Relaxed structures from a DFT study of Mo on Co's site at the prismatic ⟨a⟩ edge dislocation in Co (P63/mmc)

They can include metastable forms and reference structures, such as a clean host or a free molecule. Learned potentials proposed many of the starting structures, and made any amorphous part.

The defect in the dipole's cell (Co647Mo, net moment 1067.9 μB), relaxed in RPBE with the first 416 atoms held:
648
Lattice="34.2018 0 0 1.196 26.1624 0 0 0 8.156" pbc="T T T"
Co 23.13 1.136 0.001
Co 25.724 1.114 0.001
Co 20.522 1.218 0.001
Co 28.325 1.156 0.001
Co 30.947 1.248 0.001
Co 17.907 1.325 0.001
Co 15.282 1.448 0.001
Co 33.582 1.363 0.001
Co 2.027 1.491 0.001
Co 4.681 1.609 0.001
Co 12.645 1.569 0.001
Co 7.336 1.68 0.001
Co 10.004 1.654 0.001
Co 21.863 3.33 0.001
Co 24.433 3.286 0.001
Co 27.003 3.29 0.001
Co 29.584 3.343 0.001
Co 19.279 3.416 0.001
Co 32.184 3.433 0.001
Co 0.604 3.548 0.001
Co 16.681 3.523 0.001
Co 14.055 3.643 0.001
Co 3.256 3.677 0.001
Co 5.948 3.788 0.001
Co 8.689 3.794 0.001
Co 11.393 3.764 0.001
Co 20.625 5.539 0.001
Co 23.17 5.476 0.001
Co 25.712 5.454 0
Co 28.258 5.478 0
Co 30.814 5.542 0
Co 18.069 5.632 0.001
Co 33.387 5.639 0
Co 15.489 5.74 0.001
Co 1.791 5.756 0
Co 4.462 5.893 0
Co 12.86 5.859 0.001
Co 7.307 5.96 0.001
Co 10.089 5.976 0.001
Co 31.973 7.774 0
Co 16.964 7.889 0.001
Co 34.456 7.896 0.001
Co 14.511 8.026 0.001
Co 2.693 8.055 0.001
Co 12.108 8.194 0.001
Co 5.075 8.252 0.001
Co 7.418 8.374 0.002
Co 9.756 8.363 0.001
Co 1.332 10.203 0.001
Co 15.864 10.191 0.001
Co 13.442 10.341 0.001
Co 3.75 10.373 0.001
Co 6.172 10.517 0.001
Co 11.025 10.488 0.001
Co 8.597 10.565 0.001
Co 2.466 12.515 0.001
Co 14.72 12.501 0.001
Co 4.905 12.645 0.001
Co 12.286 12.629 0.001
Co 7.365 12.718 0.001
Co 9.833 12.71 0.001
Co 3.648 14.791 0.001
Co 13.531 14.785 0.001
Co 6.114 14.875 0.001
Co 8.594 14.902 0.001
Co 11.071 14.87 0.001
Co 2.369 16.935 0.001
Co 14.794 16.94 0.001
Co 4.845 17.024 0.001
Co 12.322 17.026 0.001
Co 7.337 17.072 0.001
Co 9.833 17.072 0.001
Co 1.031 19.062 0.001
Co 16.109 19.079 0.001
Co 3.535 19.158 0.001
Co 6.054 19.223 0.001
Co 8.577 19.248 0.001
Co 11.097 19.229 0.001
Co 13.61 19.169 0.001
Co 2.163 21.256 0.001
Co 4.732 21.344 0.001
Co 14.95 21.284 0.001
Co 7.291 21.399 0.001
Co 9.845 21.406 0.001
Co 12.396 21.365 0.001
Co 18.925 23.246 0.001
Co 32.335 23.191 0.001
Co 34.966 23.315 0.001
Co 3.377 23.429 0.001
Co 16.319 23.366 0.001
Co 5.975 23.517 0.001
Co 11.141 23.542 0.001
Co 13.726 23.47 0.001
Co 8.561 23.56 0.001
Co 30.901 25.236 0.001
Co 20.338 25.301 0.001
Co 17.711 25.425 0.001
Co 33.546 25.354 0.001
Co 1.986 25.481 0.001
Co 15.089 25.548 0.001
Co 4.62 25.599 0.001
Co 12.473 25.646 0.001
Co 7.243 25.683 0.001
Co 9.857 25.705 0.001
Co 21.805 0.52 2.04
Co 24.421 0.459 2.04
Co 27.035 0.479 2.04
Co 19.189 0.621 2.04
Co 29.657 0.562 2.04
Co 16.566 0.744 2.04
Co 32.291 0.679 2.04
Co 0.731 0.806 2.04
Co 3.376 0.924 2.04
Co 13.939 0.867 2.04
Co 6.025 1.021 2.04
Co 8.662 1.047 2.04
Co 11.309 0.97 2.04
Co 23.138 2.623 2.04
Co 25.718 2.604 2.04
Co 28.304 2.644 2.04
Co 20.552 2.698 2.04
Co 30.901 2.732 2.04
Co 17.96 2.802 2.04
Co 33.513 2.845 2.04
Co 15.352 2.922 2.04
Co 1.942 2.969 2.04
Co 12.724 3.042 2.04
Co 4.597 3.087 2.04
Co 10.064 3.137 2.04
Co 7.308 3.195 2.04
Co 21.884 4.802 2.04
Co 24.435 4.759 2.039
Co 26.988 4.764 2.04
Co 29.547 4.817 2.04
Co 19.329 4.884 2.04
Co 32.116 4.905 2.04
Co 0.498 5.011 2.04
Co 16.766 4.986 2.04
Co 3.113 5.12 2.04
Co 14.178 5.092 2.04
Co 5.794 5.2 2.04
Co 8.76 5.176 2.04
Co 11.54 5.184 2.04
Co 18.172 7.089 2.04
Co 33.251 7.098 2.04
Co 1.523 7.213 2.04
Co 15.695 7.195 2.04
Co 3.937 7.349 2.04
Co 13.263 7.314 2.04
Co 10.896 7.438 2.04
Co 6.281 7.463 2.041
Co 8.582 7.479 2.041
Co 17.037 9.339 2.04
Co 34.367 9.346 2.04
Co 2.593 9.495 2.04
Co 14.605 9.47 2.04
Co 12.192 9.616 2.04
Co 5.001 9.655 2.04
Co 9.791 9.741 2.04
Co 7.399 9.761 2.041
Co 1.31 11.644 2.04
Co 15.879 11.634 2.04
Co 3.734 11.798 2.04
Co 13.454 11.774 2.04
Co 6.161 11.919 2.04
Co 11.028 11.897 2.04
Co 8.596 11.958 2.04
Co 14.705 13.942 2.04
Co 2.472 13.952 2.04
Co 4.911 14.076 2.04
Co 7.362 14.142 2.04
Co 9.819 14.136 2.04
Co 12.267 14.062 2.04
Co 3.635 16.233 2.04
Co 13.528 16.227 2.04
Co 6.105 16.314 2.04
Co 8.584 16.34 2.04
Co 11.061 16.309 2.04
Co 2.308 18.386 2.04
Co 14.834 18.39 2.04
Co 4.811 18.475 2.04
Co 7.321 18.523 2.04
Co 9.83 18.522 2.04
Co 12.336 18.475 2.04
Co 16.21 20.536 2.04
Co 35.093 20.521 2.04
Co 3.465 20.619 2.04
Co 13.654 20.628 2.04
Co 6.022 20.685 2.04
Co 8.568 20.71 2.04
Co 11.11 20.689 2.04
Co 17.597 22.646 2.04
Co 33.674 22.612 2.04
Co 2.094 22.727 2.04
Co 4.695 22.818 2.04
Co 12.416 22.836 2.04
Co 14.999 22.752 2.04
Co 7.276 22.873 2.04
Co 9.846 22.879 2.04
Co 18.995 24.721 2.04
Co 32.25 24.669 2.04
Co 16.37 24.843 2.04
Co 34.897 24.797 2.04
Co 3.33 24.912 2.04
Co 5.953 25.005 2.04
Co 8.555 25.049 2.04
Co 11.148 25.03 2.04
Co 13.756 24.95 2.04
Co 23.13 1.136 4.079
Co 25.724 1.114 4.079
Co 20.522 1.218 4.079
Co 28.325 1.156 4.079
Co 30.947 1.248 4.079
Co 17.907 1.325 4.079
Co 15.282 1.448 4.079
Co 33.582 1.363 4.079
Co 2.027 1.491 4.079
Co 4.681 1.609 4.079
Co 12.645 1.569 4.079
Co 7.336 1.68 4.079
Co 10.004 1.654 4.079
Co 21.863 3.33 4.079
Co 24.433 3.286 4.079
Co 27.003 3.29 4.079
Co 29.584 3.343 4.079
Co 19.279 3.416 4.079
Co 32.184 3.433 4.079
Co 0.604 3.548 4.078
Co 16.681 3.523 4.079
Co 14.055 3.643 4.079
Co 3.256 3.677 4.079
Co 5.948 3.788 4.079
Co 8.689 3.794 4.079
Co 11.393 3.764 4.079
Co 20.625 5.539 4.079
Co 23.17 5.476 4.079
Co 25.712 5.454 4.078
Co 28.258 5.478 4.078
Co 30.814 5.542 4.078
Co 18.069 5.632 4.079
Co 33.387 5.639 4.078
Co 15.489 5.74 4.079
Co 1.791 5.756 4.078
Co 4.462 5.893 4.078
Co 12.86 5.859 4.079
Co 7.307 5.96 4.079
Co 10.089 5.976 4.079
Co 31.973 7.774 4.078
Co 16.964 7.889 4.079
Co 34.456 7.897 4.079
Co 14.511 8.026 4.079
Co 2.693 8.055 4.079
Co 12.108 8.194 4.079
Co 5.075 8.252 4.079
Co 7.418 8.374 4.08
Co 9.756 8.363 4.079
Co 1.332 10.203 4.079
Co 15.864 10.191 4.079
Co 13.442 10.341 4.079
Co 3.75 10.373 4.079
Co 6.172 10.517 4.079
Co 11.025 10.488 4.079
Co 8.597 10.565 4.079
Co 2.466 12.515 4.079
Co 14.72 12.501 4.079
Co 4.905 12.645 4.079
Co 12.286 12.629 4.079
Co 7.365 12.718 4.079
Co 9.833 12.71 4.079
Co 3.648 14.791 4.079
Co 13.531 14.785 4.079
Co 6.114 14.875 4.079
Co 8.594 14.902 4.079
Co 11.071 14.87 4.079
Co 2.369 16.935 4.079
Co 14.794 16.94 4.079
Co 4.845 17.024 4.079
Co 12.322 17.026 4.079
Co 7.337 17.072 4.079
Co 9.833 17.072 4.079
Co 1.031 19.062 4.079
Co 16.109 19.079 4.079
Co 3.535 19.158 4.079
Co 6.054 19.223 4.079
Co 8.577 19.248 4.079
Co 11.097 19.229 4.079
Co 13.61 19.169 4.079
Co 2.163 21.256 4.079
Co 4.732 21.344 4.079
Co 14.95 21.284 4.079
Co 7.291 21.399 4.079
Co 9.845 21.406 4.079
Co 12.396 21.365 4.079
Co 18.925 23.246 4.079
Co 32.335 23.191 4.079
Co 34.966 23.315 4.079
Co 3.377 23.429 4.079
Co 16.319 23.366 4.079
Co 5.975 23.517 4.079
Co 11.141 23.542 4.079
Co 13.726 23.47 4.079
Co 8.561 23.56 4.079
Co 30.901 25.236 4.079
Co 20.338 25.301 4.079
Co 17.711 25.425 4.079
Co 33.546 25.354 4.079
Co 1.986 25.481 4.079
Co 15.089 25.548 4.079
Co 4.62 25.599 4.079
Co 12.473 25.646 4.079
Co 7.243 25.683 4.079
Co 9.857 25.705 4.079
Co 21.805 0.52 6.118
Co 24.421 0.459 6.118
Co 27.035 0.479 6.118
Co 19.189 0.621 6.118
Co 29.657 0.562 6.118
Co 16.566 0.744 6.118
Co 32.291 0.679 6.118
Co 0.731 0.806 6.118
Co 3.376 0.924 6.118
Co 13.939 0.867 6.118
Co 6.025 1.021 6.118
Co 8.662 1.047 6.118
Co 11.309 0.97 6.118
Co 23.138 2.623 6.118
Co 25.718 2.604 6.118
Co 28.304 2.644 6.118
Co 20.552 2.698 6.118
Co 30.901 2.732 6.118
Co 17.96 2.802 6.118
Co 33.513 2.845 6.118
Co 15.352 2.922 6.118
Co 1.942 2.969 6.118
Co 12.724 3.042 6.118
Co 4.597 3.087 6.118
Co 10.064 3.137 6.118
Co 7.308 3.195 6.118
Co 21.884 4.802 6.118
Co 24.435 4.759 6.117
Co 26.988 4.764 6.118
Co 29.547 4.817 6.118
Co 19.329 4.884 6.118
Co 32.116 4.905 6.118
Co 0.498 5.011 6.118
Co 16.766 4.986 6.118
Co 3.113 5.12 6.118
Co 14.178 5.092 6.118
Co 5.794 5.2 6.118
Co 8.76 5.176 6.118
Co 11.54 5.184 6.118
Co 18.172 7.089 6.118
Co 33.251 7.098 6.118
Co 1.523 7.213 6.118
Co 15.695 7.195 6.118
Co 3.937 7.349 6.118
Co 13.263 7.314 6.118
Co 10.896 7.438 6.118
Co 6.281 7.463 6.119
Co 8.582 7.479 6.119
Co 17.037 9.339 6.118
Co 34.367 9.346 6.118
Co 2.593 9.495 6.118
Co 14.605 9.47 6.118
Co 12.192 9.616 6.118
Co 5.001 9.655 6.118
Co 9.791 9.741 6.118
Co 7.399 9.761 6.119
Co 1.31 11.644 6.118
Co 15.879 11.634 6.118
Co 3.734 11.798 6.118
Co 13.454 11.774 6.118
Co 6.161 11.919 6.118
Co 11.028 11.897 6.118
Co 8.596 11.958 6.118
Co 14.705 13.942 6.118
Co 2.472 13.952 6.118
Co 4.911 14.076 6.118
Co 7.362 14.142 6.118
Co 9.819 14.136 6.118
Co 12.267 14.062 6.118
Co 3.635 16.233 6.118
Co 13.528 16.227 6.118
Co 6.105 16.314 6.118
Co 8.584 16.34 6.118
Co 11.061 16.309 6.118
Co 2.308 18.386 6.118
Co 14.834 18.39 6.118
Co 4.811 18.475 6.118
Co 7.321 18.523 6.118
Co 9.83 18.522 6.118
Co 12.336 18.475 6.118
Co 16.21 20.536 6.118
Co 35.093 20.521 6.118
Co 3.465 20.619 6.118
Co 13.654 20.628 6.118
Co 6.022 20.685 6.118
Co 8.568 20.71 6.118
Co 11.11 20.689 6.118
Co 17.597 22.646 6.118
Co 33.674 22.612 6.118
Co 2.094 22.727 6.118
Co 4.695 22.818 6.118
Co 12.416 22.836 6.118
Co 14.999 22.752 6.118
Co 7.276 22.873 6.118
Co 9.846 22.879 6.118
Co 18.995 24.721 6.118
Co 32.25 24.669 6.118
Co 16.37 24.843 6.118
Co 34.897 24.797 6.118
Co 3.33 24.912 6.118
Co 5.953 25.005 6.118
Co 8.555 25.049 6.118
Co 11.148 25.03 6.118
Co 13.756 24.95 6.118
Co 24.45 7.639 0
Co 26.961 7.636 0
Co 21.944 7.689 0
Co 29.471 7.683 0
Co 19.447 7.778 0.001
Co 28.179 9.84 0
Co 20.755 9.942 0.001
Co 23.219 9.851 0
Co 30.647 9.926 0
Co 33.101 10.049 0
Co 18.301 10.057 0.001
Co 22.018 12.108 0
Co 29.371 12.083 -0.001
Co 19.579 12.228 0.001
Co 31.811 12.204 0
Co 17.148 12.363 0.001
Co 34.24 12.357 0
Co 28.115 14.247 0.01
Co 23.265 14.279 0.011
Co 20.832 14.398 -0.001
Co 18.405 14.535 0.001
Co 32.975 14.513 0.001
Co 1.203 14.665 0.001
Co 15.973 14.667 0.001
Co 29.299 16.504 -0.001
Co 22.081 16.561 -0.001
Co 19.672 16.702 0
Co 31.702 16.663 0
Co 17.243 16.83 0
Co 34.123 16.813 0
Co 25.716 18.676 0.036
Co 32.767 18.948 0
Co 18.584 18.974 0
Co 22.721 20.994 0.002
Co 28.487 20.974 0.001
Co 31.165 21.042 0.002
Co 20.094 21.078 0.001
Co 17.51 21.183 0.001
Co 33.781 21.151 0.001
Co 24.204 23.034 0.001
Co 26.956 22.956 0.002
Co 21.545 23.133 0
Co 29.681 23.078 0
Co 25.615 25.117 0.001
Co 28.248 25.137 0.001
Co 22.965 25.2 0.001
Co 23.182 6.934 2.04
Co 25.703 6.912 2.039
Co 28.227 6.937 2.039
Co 20.669 6.996 2.04
Co 30.747 7.001 2.039
Co 21.955 9.134 2.039
Co 24.446 9.085 2.039
Co 26.945 9.084 2.039
Co 29.441 9.13 2.039
Co 19.487 9.227 2.04
Co 31.915 9.223 2.039
Co 25.688 11.248 2.039
Co 23.205 11.28 2.039
Co 28.175 11.271 2.039
Co 20.749 11.381 2.039
Co 30.639 11.364 2.039
Co 18.309 11.5 2.04
Co 33.083 11.491 2.04
Co 24.43 13.413 2.038
Co 26.938 13.402 2.038
Co 21.988 13.538 2.039
Co 29.389 13.509 2.039
Co 31.825 13.639 2.039
Co 19.559 13.667 2.04
Co 17.133 13.805 2.04
Co 34.249 13.797 2.04
Mo 25.689 15.599 2.039
Co 23.213 15.696 2.039
Co 28.162 15.651 2.038
Co 20.819 15.833 2.039
Co 30.562 15.782 2.039
Co 18.409 15.979 2.04
Co 32.966 15.953 2.04
Co 1.189 16.108 2.04
Co 15.977 16.112 2.04
Co 26.908 17.835 2.038
Co 24.51 17.851 2.038
Co 29.241 17.9 2.039
Co 22.162 17.982 2.039
Co 19.763 18.146 2.039
Co 31.609 18.101 2.04
Co 17.314 18.28 2.04
Co 34.036 18.262 2.04
Co 24.162 20.223 2.04
Co 26.952 20.245 2.039
Co 21.408 20.314 2.039
Co 29.805 20.265 2.04
Co 18.785 20.43 2.04
Co 32.486 20.405 2.04
Co 22.87 22.417 2.04
Co 25.574 22.377 2.04
Co 28.331 22.384 2.04
Co 20.217 22.528 2.04
Co 31.021 22.483 2.04
Co 24.269 24.518 2.04
Co 26.938 24.484 2.04
Co 21.627 24.604 2.04
Co 29.597 24.555 2.04
Co 25.716 18.677 4.039
Co 24.45 7.639 4.079
Co 26.96 7.636 4.078
Co 21.944 7.689 4.079
Co 29.471 7.683 4.079
Co 19.447 7.778 4.079
Co 25.698 9.816 4.079
Co 28.179 9.84 4.078
Co 20.755 9.942 4.079
Co 23.219 9.851 4.078
Co 30.647 9.927 4.078
Co 33.101 10.049 4.079
Co 18.301 10.057 4.079
Co 24.462 12.016 4.079
Co 26.923 12.007 4.079
Co 22.018 12.108 4.079
Co 29.371 12.083 4.079
Co 19.579 12.228 4.079
Co 31.811 12.204 4.078
Co 17.148 12.363 4.079
Co 34.24 12.357 4.079
Co 25.689 14.174 4.11
Co 28.115 14.247 4.067
Co 23.266 14.28 4.067
Co 20.832 14.398 4.079
Co 30.55 14.359 4.079
Co 18.405 14.535 4.079
Co 32.975 14.513 4.079
Co 1.203 14.665 4.079
Co 15.973 14.668 4.079
Co 26.91 16.42 4.106
Co 24.477 16.45 4.106
Co 29.299 16.504 4.078
Co 22.081 16.561 4.079
Co 19.672 16.702 4.079
Co 31.702 16.663 4.08
Co 17.243 16.83 4.08
Co 34.123 16.813 4.08
Co 23.391 18.748 4.082
Co 28.022 18.713 4.083
Co 30.362 18.809 4.08
Co 21.018 18.857 4.08
Co 32.767 18.948 4.08
Co 18.584 18.975 4.08
Co 22.721 20.994 4.077
Co 25.476 20.978 4.085
Co 28.487 20.974 4.079
Co 31.165 21.042 4.078
Co 20.094 21.078 4.079
Co 17.51 21.183 4.079
Co 33.781 21.151 4.079
Co 24.204 23.034 4.079
Co 26.956 22.957 4.078
Co 21.545 23.133 4.08
Co 29.681 23.078 4.08
Co 25.615 25.117 4.079
Co 28.248 25.138 4.079
Co 22.966 25.2 4.079
Co 23.182 6.935 6.118
Co 25.703 6.914 6.117
Co 28.227 6.938 6.117
Co 20.67 6.997 6.118
Co 30.746 7.002 6.117
Co 21.958 9.139 6.117
Co 24.447 9.09 6.117
Co 26.945 9.088 6.117
Co 29.439 9.133 6.117
Co 19.488 9.228 6.118
Co 31.914 9.224 6.117
Co 23.209 11.292 6.117
Co 25.688 11.261 6.117
Co 28.171 11.281 6.117
Co 20.752 11.384 6.117
Co 30.636 11.367 6.117
Co 18.31 11.501 6.118
Co 33.082 11.492 6.118
Co 26.931 13.438 6.117
Co 21.998 13.542 6.117
Co 24.438 13.451 6.117
Co 29.38 13.513 6.117
Co 31.82 13.641 6.117
Co 19.564 13.669 6.118
Co 17.136 13.806 6.118
Co 34.247 13.798 6.118
Co 25.69 15.606 6.116
Co 28.123 15.639 6.117
Co 23.254 15.682 6.117
Co 20.838 15.832 6.117
Co 30.543 15.781 6.117
Co 18.417 15.979 6.118
Co 32.958 15.953 6.118
Co 1.185 16.108 6.118
Co 15.981 16.112 6.118
Co 24.547 17.836 6.116
Co 26.871 17.813 6.116
Co 29.219 17.896 6.117
Co 22.184 17.978 6.117
Co 19.774 18.145 6.117
Co 31.597 18.101 6.118
Co 17.318 18.279 6.118
Co 34.032 18.262 6.118
Co 24.149 20.209 6.118
Co 26.959 20.223 6.118
Co 21.41 20.31 6.117
Co 29.806 20.26 6.118
Co 18.786 20.429 6.118
Co 32.485 20.404 6.118
Co 22.871 22.414 6.118
Co 25.576 22.374 6.118
Co 28.327 22.379 6.118
Co 20.218 22.526 6.118
Co 31.019 22.481 6.118
Co 24.27 24.516 6.118
Co 26.938 24.482 6.118
Co 21.628 24.603 6.118
Co 29.596 24.554 6.118
Co 25.689 14.174 8.123
Co 24.477 16.45 8.126
Co 26.91 16.42 8.127
Co 25.698 9.816 8.155
Co 24.462 12.016 8.154
Co 26.923 12.007 8.154
Co 30.55 14.359 8.155
Co 23.391 18.748 8.152
Co 28.023 18.713 8.15
Co 30.362 18.809 8.155
Co 21.018 18.857 8.155
Co 25.476 20.978 8.15
